Relaxed crystal structures

Sb16Te3 (R-3m), relaxed in r2SCAN+rVV10:
{"group": "R-3m", "cell": {"a": 4.321, "c": 109.71}, "sites": [["Sb", "6c", 0, 0, 0.056], ["Sb", "6c", 0, 0, 0.1045], ["Sb", "6c", 0, 0, 0.1598], ["Sb", "6c", 0, 0, 0.2081], ["Sb", "6c", 0, 0, 0.2635], ["Sb", "6c", 0, 0, 0.3156], ["Sb", "6c", 0, 0, 0.4241], ["Sb", "6c", 0, 0, 0.4724], ["Te", "3a", 0, 0, 0], ["Te", "6c", 0, 0, 0.3665]]}

Zr2PdSb3 (P-4m2), relaxed in r2SCAN+rVV10:
{"group": "P-4m2", "cell": {"a": 3.934, "c": 8.63}, "sites": [["Zr", "2g", 0, 0.5, 0.2621], ["Pd", "1a", 0, 0, 0], ["Sb", "1b", 0.5, 0.5, 0], ["Sb", "2g", 0, 0.5, 0.6194]]}

LiZr2Sb3 (P-4m2), relaxed in r2SCAN+rVV10:
{"group": "P-4m2", "cell": {"a": 4.001, "c": 8.527}, "sites": [["Zr", "2g", 0, 0.5, 0.2727], ["Li", "1a", 0, 0, 0], ["Sb", "1b", 0.5, 0.5, 0], ["Sb", "2g", 0, 0.5, 0.6339]]}

Zr2PdSb3 (P-4m2), relaxed in rev-vdW-DF2:
{"group": "P-4m2", "cell": {"a": 3.955, "c": 8.587}, "sites": [["Zr", "2g", 0, 0.5, 0.2615], ["Pd", "1a", 0, 0, 0], ["Sb", "1b", 0.5, 0.5, 0], ["Sb", "2g", 0, 0.5, 0.6219]]}

CoPdSb2 (P-3m1), relaxed in r2SCAN+rVV10:
{"group": "P-3m1", "cell": {"a": 3.963, "c": 5.377}, "sites": [["Co", "1a", 0, 0, 0], ["Pd", "1b", 0, 0, 0.5], ["Sb", "2d", "1/3", "2/3", 0.2175]]}

AlSb (P63/mmc), relaxed in r2SCAN+rVV10:
{"group": "P6_3/mmc", "cell": {"a": 4.112, "c": 6.311}, "sites": [["Al", "2a", 0, 0, 0], ["Sb", "2c", "1/3", "2/3", 0.25]]}
